Relaxed structures from a DFT study of Re on Al's site at the 1/2⟨110⟩ edge dislocation in Al (Fm-3m)

They can include metastable forms and reference structures, such as a clean host or a free molecule. Learned potentials proposed many of the starting structures, and made any amorphous part.

The defect in the dipole's cell (Al743Re), relaxed in PBEsol with the first 506 atoms held:
744
Lattice="44.2214 0 0 0.0733 27.8419 2.4589 0 0 9.8355" pbc="T T T"
Al 5.705 1.381 0.748
Al 17.616 1.38 0.744
Al 8.663 1.494 0.717
Al 11.652 1.538 0.703
Al 14.649 1.497 0.713
Al 41.128 0.952 0.814
Al 44.054 1.094 0.795
Al 2.763 1.239 0.775
Al 20.571 1.227 0.774
Al 29.549 7.71 0.784
Al 32.38 7.662 0.786
Al 35.214 7.672 0.785
Al 38.047 7.735 0.78
Al 26.724 7.805 0.781
Al 40.875 7.838 0.775
Al 23.913 7.932 0.781
Al 43.688 7.966 0.775
Al 2.254 8.104 0.787
Al 21.132 8.079 0.795
Al 18.395 8.247 0.841
Al 4.997 8.258 0.827
Al 7.69 8.405 0.917
Al 15.707 8.394 0.939
Al 10.361 8.413 1.019
Al 13.035 8.398 1.031
Al 7.086 3.719 1.524
Al 16.238 3.718 1.517
Al 10.112 3.793 1.476
Al 13.195 3.79 1.47
Al 39.597 3.172 1.621
Al 42.499 3.298 1.605
Al 1.188 3.435 1.587
Al 22.164 3.411 1.589
Al 4.118 3.578 1.564
Al 19.221 3.568 1.561
Al 30.992 10.008 1.591
Al 33.796 9.988 1.591
Al 36.602 10.023 1.591
Al 28.193 10.083 1.593
Al 39.405 10.11 1.591
Al 25.406 10.202 1.598
Al 42.198 10.234 1.595
Al 0.751 10.38 1.605
Al 22.637 10.352 1.61
Al 3.505 10.539 1.625
Al 19.889 10.521 1.634
Al 41.995 17.297 1.618
Al 0.529 17.454 1.637
Al 3.306 17.599 1.646
Al 20.097 17.596 1.641
Al 6.101 17.719 1.649
Al 17.312 17.719 1.646
Al 8.904 17.8 1.65
Al 11.71 17.828 1.65
Al 14.514 17.8 1.649
Al 6.241 10.697 1.658
Al 17.155 10.689 1.668
Al 8.977 10.79 1.696
Al 11.7 10.8 1.716
Al 14.421 10.78 1.704
Al 11.655 6.036 2.095
Al 8.524 6.027 2.199
Al 14.783 6.018 2.173
Al 5.454 5.922 2.335
Al 17.883 5.912 2.322
Al 32.364 5.342 2.441
Al 29.497 5.393 2.436
Al 35.23 5.352 2.439
Al 38.097 5.42 2.431
Al 26.625 5.492 2.425
Al 40.967 5.527 2.42
Al 23.745 5.62 2.411
Al 43.842 5.652 2.407
Al 2.512 5.784 2.388
Al 20.845 5.761 2.386
Al 37.968 12.394 2.403
Al 40.745 12.508 2.413
Al 24.095 12.63 2.425
Al 43.51 12.657 2.426
Al 2.047 12.819 2.445
Al 21.346 12.799 2.448
Al 1.468 26.739 2.443
Al 4.394 26.88 2.424
Al 19.069 26.879 2.423
Al 7.321 27.003 2.404
Al 16.133 27.007 2.401
Al 4.802 12.976 2.467
Al 18.598 12.964 2.473
Al 7.563 13.094 2.491
Al 10.326 13.146 2.512
Al 13.083 13.143 2.515
Al 15.841 13.085 2.497
Al 43.249 19.729 2.456
Al 1.818 19.867 2.466
Al 4.633 19.992 2.464
Al 18.784 19.995 2.46
Al 7.463 20.091 2.46
Al 10.297 20.148 2.455
Al 13.13 20.15 2.454
Al 15.961 20.096 2.456
Al 42.76 26.595 2.463
Al 1.297 1.166 3.244
Al 4.233 1.311 3.221
Al 19.095 1.305 3.219
Al 7.181 1.444 3.191
Al 16.135 1.446 3.186
Al 10.153 1.526 3.166
Al 13.155 1.528 3.164
Al 30.964 7.679 3.245
Al 33.797 7.66 3.245
Al 36.631 7.697 3.241
Al 28.135 7.753 3.241
Al 39.463 7.782 3.236
Al 25.316 7.866 3.239
Al 42.284 7.9 3.233
Al 0.865 8.034 3.237
Al 22.517 8.003 3.244
Al 42.077 14.936 3.246
Al 42.591 1.023 3.263
Al 3.632 8.179 3.261
Al 19.757 8.16 3.271
Al 6.349 8.34 3.325
Al 17.047 8.333 3.343
Al 0.611 15.098 3.266
Al 20.027 15.244 3.281
Al 3.373 15.255 3.282
Al 6.145 15.385 3.292
Al 17.263 15.379 3.293
Al 8.927 15.467 3.3
Al 11.709 15.494 3.305
Al 14.488 15.464 3.302
Al 0.233 22.114 3.297
Al 3.112 22.243 3.283
Al 5.983 22.359 3.272
Al 8.851 22.444 3.263
Al 14.583 22.448 3.261
Al 17.453 22.364 3.269
Al 11.717 22.477 3.258
Al 9.027 8.428 3.433
Al 11.697 8.394 3.499
Al 14.37 8.41 3.452
Al 11.652 3.796 3.923
Al 2.65 3.506 4.036
Al 20.697 3.488 4.035
Al 17.735 3.647 4
Al 5.596 3.651 4.005
Al 8.59 3.769 3.958
Al 14.726 3.768 3.95
Al 32.394 9.991 4.05
Al 35.199 9.999 4.049
Al 38.005 10.061 4.05
Al 38.147 3.118 4.088
Al 41.047 3.233 4.072
Al 23.627 3.337 4.059
Al 43.952 3.366 4.055
Al 29.592 10.04 4.051
Al 26.798 10.138 4.054
Al 40.803 10.168 4.051
Al 24.019 10.274 4.062
Al 43.587 10.305 4.057
Al 21.261 10.434 4.079
Al 2.13 10.458 4.072
Al 4.874 10.62 4.099
Al 18.521 10.609 4.109
Al 15.787 10.747 4.146
Al 7.609 10.757 4.136
Al 43.371 17.377 4.088
Al 1.915 17.529 4.102
Al 4.702 17.663 4.107
Al 18.706 17.662 4.103
Al 7.502 17.765 4.108
Al 10.307 17.821 4.109
Al 13.113 17.821 4.108
Al 15.914 17.766 4.107
Al 42.873 24.327 4.119
Al 1.567 24.467 4.101
Al 4.472 24.598 4.084
Al 18.979 24.6 4.082
Al 7.372 24.71 4.068
Al 16.072 24.715 4.065
Al 10.271 24.779 4.057
Al 13.17 24.782 4.056
Al 10.341 10.801 4.169
Al 13.059 10.794 4.173
Al 10.096 6.039 4.586
Al 13.213 6.032 4.57
Al 6.968 5.985 4.738
Al 16.353 5.978 4.715
Al 19.376 5.836 4.822
Al 3.973 5.853 4.828
Al 11.724 27.094 4.846
Al 33.797 5.339 4.899
Al 28.062 5.438 4.89
Al 30.931 5.361 4.898
Al 36.663 5.38 4.894
Al 39.532 5.47 4.885
Al 25.187 5.554 4.878
Al 42.403 5.588 4.873
Al 1.063 5.718 4.858
Al 22.299 5.689 4.859
Al 39.358 12.445 4.867
Al 42.129 12.58 4.878
Al 0.669 12.738 4.894
Al 22.72 12.714 4.894
Al 3.424 12.899 4.914
Al 19.973 12.884 4.919
Al 6.181 13.042 4.938
Al 17.221 13.032 4.944
Al 0.419 19.799 4.922
Al 3.223 19.931 4.925
Al 6.047 20.046 4.921
Al 17.374 20.05 4.917
Al 8.88 20.126 4.916
Al 14.546 20.129 4.914
Al 11.713 20.156 4.913
Al 41.292 26.522 4.933
Al 44.226 26.667 4.911
Al 2.931 26.811 4.892
Al 20.538 26.804 4.893
Al 5.857 26.946 4.872
Al 17.601 26.947 4.871
Al 8.787 27.05 4.854
Al 14.664 27.054 4.852
Al 8.945 13.128 4.961
Al 14.462 13.121 4.967
Al 11.705 13.151 4.976
Al 8.663 1.494 5.635
Al 11.652 1.538 5.621
Al 14.649 1.497 5.631
Al 41.128 0.952 5.732
Al 44.054 1.094 5.713
Al 2.763 1.239 5.692
Al 20.571 1.227 5.692
Al 5.705 1.381 5.666
Al 17.616 1.38 5.662
Al 29.549 7.71 5.702
Al 32.38 7.662 5.704
Al 35.214 7.672 5.702
Al 38.047 7.735 5.698
Al 26.724 7.805 5.698
Al 40.875 7.838 5.693
Al 23.913 7.932 5.698
Al 43.688 7.966 5.693
Al 2.254 8.104 5.704
Al 21.132 8.079 5.712
Al 4.997 8.258 5.745
Al 40.7 14.858 5.694
Al 43.454 15.017 5.716
Al 1.99 15.178 5.734
Al 21.405 15.164 5.73
Al 4.758 15.325 5.746
Al 18.647 15.317 5.747
Al 1.674 22.179 5.749
Al 4.548 22.304 5.736
Al 18.89 22.308 5.734
Al 7.418 22.407 5.726
Al 16.018 22.412 5.723
Al 10.284 22.468 5.719
Al 13.15 22.47 5.718
Al 18.395 8.247 5.759
Al 7.69 8.405 5.835
Al 7.536 15.433 5.756
Al 15.876 15.428 5.757
Al 10.318 15.488 5.762
Al 13.099 15.486 5.763
Al 43.008 22.048 5.767
Al 10.361 8.413 5.937
Al 13.035 8.397 5.948
Al 15.707 8.394 5.856
Al 7.086 3.719 6.442
Al 16.238 3.718 6.435
Al 10.112 3.792 6.393
Al 13.195 3.789 6.388
Al 39.597 3.172 6.539
Al 42.499 3.298 6.522
Al 1.188 3.435 6.505
Al 22.164 3.411 6.507
Al 4.118 3.578 6.481
Al 19.221 3.568 6.479
Al 30.992 10.008 6.509
Al 33.796 9.988 6.508
Al 36.602 10.023 6.508
Al 28.193 10.083 6.511
Al 39.405 10.11 6.509
Al 25.406 10.202 6.516
Al 42.198 10.234 6.512
Al 0.751 10.38 6.522
Al 22.637 10.352 6.528
Al 3.505 10.539 6.543
Al 41.995 17.297 6.536
Al 5.922 24.658 6.534
Al 17.525 24.662 6.532
Al 8.822 24.752 6.52
Al 11.72 24.79 6.514
Al 14.621 24.756 6.518
Al 19.889 10.521 6.552
Al 6.241 10.697 6.576
Al 17.155 10.689 6.586
Al 8.977 10.79 6.614
Al 11.7 10.8 6.634
Al 14.421 10.78 6.622
Al 0.529 17.454 6.555
Al 3.306 17.599 6.564
Al 20.097 17.596 6.559
Al 6.101 17.719 6.567
Al 17.312 17.719 6.564
Al 8.904 17.8 6.567
Al 11.71 17.828 6.567
Al 14.514 17.8 6.566
Al 0.112 24.398 6.568
Al 3.02 24.534 6.551
Al 11.655 6.036 7.013
Al 8.525 6.027 7.116
Al 14.782 6.018 7.09
Al 17.883 5.912 7.24
Al 38.097 5.42 7.349
Al 26.625 5.492 7.343
Al 40.967 5.527 7.338
Al 23.745 5.62 7.328
Al 43.842 5.652 7.325
Al 2.512 5.784 7.306
Al 20.845 5.761 7.304
Al 5.454 5.922 7.253
Al 37.968 12.394 7.321
Al 40.745 12.508 7.331
Al 24.095 12.63 7.343
Al 43.51 12.657 7.344
Al 4.394 26.88 7.342
Al 19.069 26.879 7.341
Al 7.321 27.003 7.321
Al 16.133 27.007 7.319
Al 10.255 27.081 7.307
Al 13.195 27.084 7.307
Al 32.364 5.342 7.358
Al 29.497 5.393 7.354
Al 35.23 5.352 7.356
Al 2.047 12.819 7.362
Al 21.346 12.799 7.365
Al 4.802 12.976 7.385
Al 18.598 12.964 7.391
Al 7.563 13.094 7.408
Al 10.326 13.146 7.43
Al 13.083 13.143 7.433
Al 15.841 13.085 7.415
Al 43.249 19.729 7.374
Al 1.818 19.867 7.383
Al 4.633 19.992 7.382
Al 18.784 19.995 7.377
Al 7.463 20.091 7.377
Al 10.297 20.148 7.373
Al 13.13 20.15 7.372
Al 15.961 20.096 7.374
Al 42.76 26.595 7.38
Al 1.468 26.739 7.361
Al 4.233 1.311 8.139
Al 19.095 1.305 8.136
Al 7.181 1.444 8.108
Al 16.135 1.446 8.104
Al 10.153 1.526 8.083
Al 13.154 1.528 8.081
Al 42.591 1.023 8.18
Al 1.297 1.166 8.161
Al 30.964 7.68 8.162
Al 33.797 7.66 8.162
Al 36.631 7.697 8.159
Al 28.135 7.753 8.158
Al 39.463 7.782 8.153
Al 25.316 7.866 8.156
Al 42.284 7.9 8.15
Al 0.865 8.034 8.155
Al 22.518 8.003 8.161
Al 3.632 8.179 8.178
Al 19.757 8.159 8.188
Al 6.349 8.34 8.242
Al 42.077 14.936 8.164
Al 0.611 15.098 8.184
Al 20.027 15.244 8.198
Al 3.373 15.255 8.199
Al 6.145 15.385 8.21
Al 17.263 15.379 8.211
Al 8.927 15.467 8.218
Al 11.709 15.494 8.223
Al 14.488 15.464 8.22
Al 0.233 22.114 8.215
Al 3.112 22.243 8.201
Al 5.983 22.359 8.19
Al 8.851 22.444 8.18
Al 14.583 22.448 8.178
Al 17.453 22.364 8.187
Al 11.717 22.477 8.176
Al 17.047 8.334 8.26
Al 9.026 8.428 8.35
Al 11.697 8.394 8.416
Al 14.37 8.41 8.369
Al 11.652 3.796 8.841
Al 17.735 3.647 8.917
Al 5.597 3.651 8.922
Al 8.59 3.769 8.875
Al 14.726 3.768 8.867
Al 38.147 3.118 9.005
Al 41.047 3.233 8.989
Al 23.627 3.337 8.976
Al 43.952 3.366 8.972
Al 2.649 3.506 8.953
Al 20.697 3.488 8.953
Al 29.592 10.04 8.968
Al 32.394 9.991 8.967
Al 35.199 9.999 8.967
Al 26.798 10.138 8.971
Al 38.005 10.061 8.967
Al 40.803 10.168 8.969
Al 24.019 10.274 8.979
Al 43.587 10.305 8.975
Al 21.261 10.434 8.996
Al 2.13 10.458 8.99
Al 4.874 10.62 9.017
Al 18.522 10.609 9.026
Al 43.371 17.377 9.005
Al 1.915 17.529 9.019
Al 4.702 17.663 9.024
Al 18.706 17.662 9.021
Al 7.502 17.765 9.025
Al 10.307 17.821 9.026
Al 13.113 17.821 9.025
Al 15.914 17.766 9.024
Al 42.874 24.327 9.037
Al 1.567 24.467 9.018
Al 4.472 24.598 9.001
Al 18.979 24.6 8.999
Al 7.372 24.71 8.985
Al 16.072 24.715 8.983
Al 10.271 24.779 8.975
Al 13.17 24.782 8.974
Al 15.787 10.747 9.063
Al 7.609 10.757 9.053
Al 10.341 10.801 9.086
Al 13.059 10.794 9.09
Al 10.095 6.039 9.503
Al 13.213 6.032 9.488
Al 16.352 5.978 9.631
Al 19.376 5.836 9.739
Al 3.973 5.853 9.745
Al 6.968 5.985 9.654
Al 33.797 5.339 9.816
Al 28.062 5.438 9.807
Al 30.931 5.361 9.815
Al 36.663 5.38 9.811
Al 39.532 5.47 9.802
Al 25.187 5.554 9.795
Al 42.403 5.588 9.79
Al 1.063 5.718 9.775
Al 22.299 5.689 9.777
Al 39.358 12.445 9.784
Al 42.129 12.58 9.795
Al 0.669 12.738 9.811
Al 22.72 12.714 9.812
Al 3.424 12.899 9.832
Al 19.973 12.884 9.837
Al 0.419 19.799 9.839
Al 3.223 19.932 9.842
Al 6.047 20.046 9.838
Al 17.374 20.05 9.834
Al 8.88 20.126 9.833
Al 14.546 20.129 9.831
Al 11.713 20.156 9.83
Al 44.226 26.667 9.828
Al 2.931 26.811 9.81
Al 20.538 26.804 9.81
Al 5.857 26.946 9.79
Al 17.601 26.948 9.788
Al 8.787 27.05 9.771
Al 11.724 27.094 9.764
Al 14.664 27.054 9.77
Al 6.181 13.042 9.855
Al 17.221 13.032 9.861
Al 8.945 13.128 9.878
Al 14.462 13.122 9.884
Al 11.705 13.151 9.893
Al 41.292 26.522 9.85
Al 40.7 14.858 10.611
Al 43.454 15.017 10.633
Al 21.405 15.164 10.648
Al 7.418 22.407 10.643
Al 16.018 22.412 10.64
Al 10.284 22.468 10.636
Al 13.15 22.47 10.635
Al 1.99 15.178 10.651
Al 4.758 15.325 10.664
Al 18.647 15.317 10.664
Al 7.536 15.433 10.673
Al 15.876 15.428 10.674
Al 10.318 15.488 10.68
Al 13.099 15.486 10.681
Al 43.008 22.048 10.684
Al 1.674 22.179 10.666
Al 4.548 22.304 10.654
Al 18.89 22.308 10.651
Al 17.525 24.662 11.449
Al 8.822 24.751 11.437
Al 11.72 24.79 11.431
Al 14.621 24.756 11.435
Al 0.112 24.398 11.485
Al 3.02 24.534 11.468
Al 5.922 24.658 11.452
Al 10.255 27.081 12.225
Al 13.195 27.084 12.224
Al 38.202 0.82 0.84
Al 26.468 0.896 0.838
Al 23.53 1.052 0.803
Al 32.343 0.742 0.879
Al 35.279 0.743 0.863
Al 29.397 0.795 0.872
Al 33.768 17.047 1.518
Al 36.499 17.05 1.536
Al 28.348 17.129 1.544
Al 31.06 17.144 1.53
Al 27.992 3.136 1.638
Al 30.899 3.057 1.65
Al 36.703 3.075 1.64
Al 25.086 3.258 1.616
Al 39.25 17.134 1.582
Al 25.604 17.251 1.571
Al 22.858 17.439 1.614
Al 33.806 3.034 1.65
Al 32.382 19.547 2.109
Al 35.08 19.452 2.165
Al 29.739 19.585 2.156
Al 37.782 19.423 2.316
Al 27.06 19.523 2.297
Al 32.405 12.33 2.388
Al 35.184 12.34 2.392
Al 29.63 12.377 2.393
Al 26.858 12.481 2.405
Al 40.491 19.575 2.417
Al 24.353 19.713 2.411
Al 22.02 26.72 2.448
Al 21.585 19.869 2.451
Al 36.867 26.32 2.534
Al 27.944 26.394 2.532
Al 39.822 26.45 2.49
Al 24.986 26.533 2.488
Al 30.91 26.323 2.588
Al 33.896 26.29 2.561
Al 22.055 1.138 3.248
Al 31.037 14.709 3.167
Al 33.791 14.68 3.171
Al 36.549 14.709 3.193
Al 28.282 14.771 3.191
Al 39.316 14.791 3.221
Al 25.53 14.908 3.22
Al 33.82 0.747 3.332
Al 27.926 0.85 3.317
Al 30.867 0.771 3.343
Al 36.741 0.775 3.311
Al 39.665 0.882 3.284
Al 25.001 0.972 3.281
Al 22.779 15.077 3.253
Al 41.545 21.978 3.32
Al 23.258 22.106 3.313
Al 20.343 22.248 3.282
Al 38.559 21.838 3.404
Al 26.285 21.941 3.361
Al 35.377 21.796 3.536
Al 29.465 21.896 3.513
Al 32.246 21.843 3.553
Al 32.421 17.044 3.976
Al 29.702 17.081 3.987
Al 35.129 17.052 3.972
Al 37.87 17.083 4.017
Al 26.979 17.191 4.01
Al 32.353 3.037 4.112
Al 35.257 3.049 4.107
Al 29.445 3.09 4.106
Al 26.538 3.195 4.088
Al 40.617 17.215 4.061
Al 24.238 17.354 4.051
Al 21.483 17.525 4.087
Al 24.892 24.274 4.131
Al 21.91 24.457 4.108
Al 36.924 24.042 4.183
Al 27.921 24.122 4.193
Al 39.932 24.179 4.151
Al 33.835 24.032 4.253
Al 30.883 24.139 4.39
Al 33.741 19.485 4.579
Al 31.084 19.425 4.654
Al 36.427 19.418 4.692
Al 28.431 19.521 4.681
Al 33.791 12.332 4.85
Al 31.018 12.359 4.849
Al 39.126 19.494 4.832
Al 25.729 19.625 4.822
Al 28.246 12.428 4.858
Al 36.576 12.363 4.856
Al 25.475 12.549 4.872
Al 41.86 19.655 4.9
Al 22.98 19.795 4.891
Al 20.19 19.937 4.915
Al 23.5 26.627 4.926
Al 35.387 26.292 5.002
Al 29.406 26.38 5.041
Al 38.348 26.376 4.97
Al 26.464 26.456 4.97
Al 32.419 26.338 5.057
Al 29.662 14.74 5.637
Al 32.411 14.695 5.626
Al 35.168 14.69 5.636
Al 23.529 1.055 5.723
Al 37.935 14.74 5.662
Al 26.905 14.83 5.661
Al 24.152 14.988 5.692
Al 32.34 0.745 5.801
Al 29.399 0.798 5.794
Al 35.283 0.753 5.786
Al 38.204 0.825 5.758
Al 26.466 0.902 5.761
Al 40.072 21.906 5.808
Al 24.735 22.024 5.796
Al 21.792 22.18 5.753
Al 37.014 21.794 5.929
Al 27.769 21.876 5.908
Al 30.866 21.821 6.05
Al 33.896 21.799 6.045
Al 33.777 17.047 6.436
Al 31.063 17.066 6.444
Al 25.088 3.257 6.535
Al 36.501 17.046 6.452
Al 28.338 17.118 6.46
Al 39.247 17.135 6.498
Al 25.601 17.253 6.488
Al 22.859 17.439 6.529
Al 33.804 3.035 6.571
Al 27.993 3.137 6.557
Al 30.9 3.055 6.571
Al 36.702 3.076 6.559
Al 38.441 24.105 6.63
Al 26.364 24.19 6.631
Al 41.408 24.253 6.591
Al 23.392 24.37 6.582
Al 20.445 24.531 6.552
Al 35.438 24.029 6.681
Al 29.368 24.065 6.783
Al 32.39 24.05 6.808
Al 35.12 19.417 7.095
Al 29.727 19.464 7.128
Al 32.427 19.483 7.087
Al 37.796 19.421 7.23
Al 27.042 19.513 7.223
Al 32.404 12.335 7.308
Al 35.182 12.339 7.309
Al 29.631 12.382 7.311
Al 26.859 12.482 7.322
Al 40.495 19.574 7.334
Al 24.338 19.703 7.322
Al 21.581 19.868 7.366
Al 36.876 26.336 7.448
Al 39.823 26.447 7.411
Al 24.981 26.544 7.406
Al 22.022 26.716 7.37
Al 30.907 26.333 7.498
Al 33.914 26.314 7.483
Al 27.935 26.403 7.463
Al 31.037 14.701 8.09
Al 33.786 14.687 8.086
Al 36.553 14.698 8.106
Al 28.285 14.774 8.105
Al 39.319 14.789 8.139
Al 25.522 14.892 8.135
Al 27.937 0.838 8.235
Al 36.747 0.78 8.235
Al 39.667 0.884 8.203
Al 24.997 0.974 8.202
Al 22.052 1.139 8.165
Al 22.775 15.073 8.169
Al 41.548 21.978 8.241
Al 23.259 22.101 8.223
Al 20.342 22.248 8.202
Al 30.867 0.74 8.256
Al 33.809 0.733 8.253
Al 38.567 21.838 8.312
Al 26.315 21.918 8.348
Al 35.373 21.769 8.507
Al 29.423 21.805 8.56
Al 32.373 21.817 8.594
Al 35.139 17.022 8.898
Al 26.957 17.146 8.93
Al 29.707 17.086 8.913
Al 32.41 17.053 8.901
Al 37.878 17.072 8.935
Al 32.349 3.032 9.031
Al 35.253 3.046 9.024
Al 29.45 3.086 9.024
Al 26.542 3.191 9.004
Al 40.621 17.212 8.977
Al 24.223 17.338 8.971
Al 21.477 17.52 9.005
Al 21.914 24.453 9.023
Al 36.935 24.041 9.119
Al 27.846 24.126 9.131
Al 39.932 24.177 9.064
Al 24.887 24.268 9.064
Al 30.892 24.03 9.243
Al 33.955 24.077 9.168
Al 33.796 19.396 9.521
Al 31.061 19.55 9.542
Al 28.349 19.407 9.609
Al 36.464 19.397 9.622
Al 25.679 19.597 9.74
Al 33.791 12.335 9.766
Al 28.248 12.429 9.775
Al 31.017 12.351 9.769
Al 36.574 12.361 9.774
Al 25.477 12.548 9.789
Al 39.14 19.491 9.753
Al 41.866 19.655 9.818
Al 22.961 19.787 9.812
Al 20.185 19.938 9.834
Al 23.509 26.624 9.844
Al 29.426 26.331 9.937
Al 32.403 26.292 9.948
Al 35.406 26.314 9.935
Al 38.344 26.377 9.888
Al 26.459 26.462 9.895
Al 32.407 14.705 10.549
Al 35.164 14.69 10.556
Al 37.932 14.741 10.586
Al 26.907 14.83 10.583
Al 29.665 14.753 10.56
Al 24.15 14.984 10.614
Al 40.072 21.907 10.726
Al 24.729 22.016 10.711
Al 21.793 22.179 10.671
Al 28 21.838 10.878
Al 33.759 21.795 10.947
Al 37.025 21.796 10.853
Re 30.914 21.856 10.946
Al 26.425 24.155 11.539
Al 41.403 24.253 11.508
Al 23.39 24.372 11.5
Al 20.447 24.53 11.469
Al 32.324 24.031 11.649
Al 35.376 24.001 11.604
Al 29.463 24.056 11.618
Al 38.446 24.11 11.551
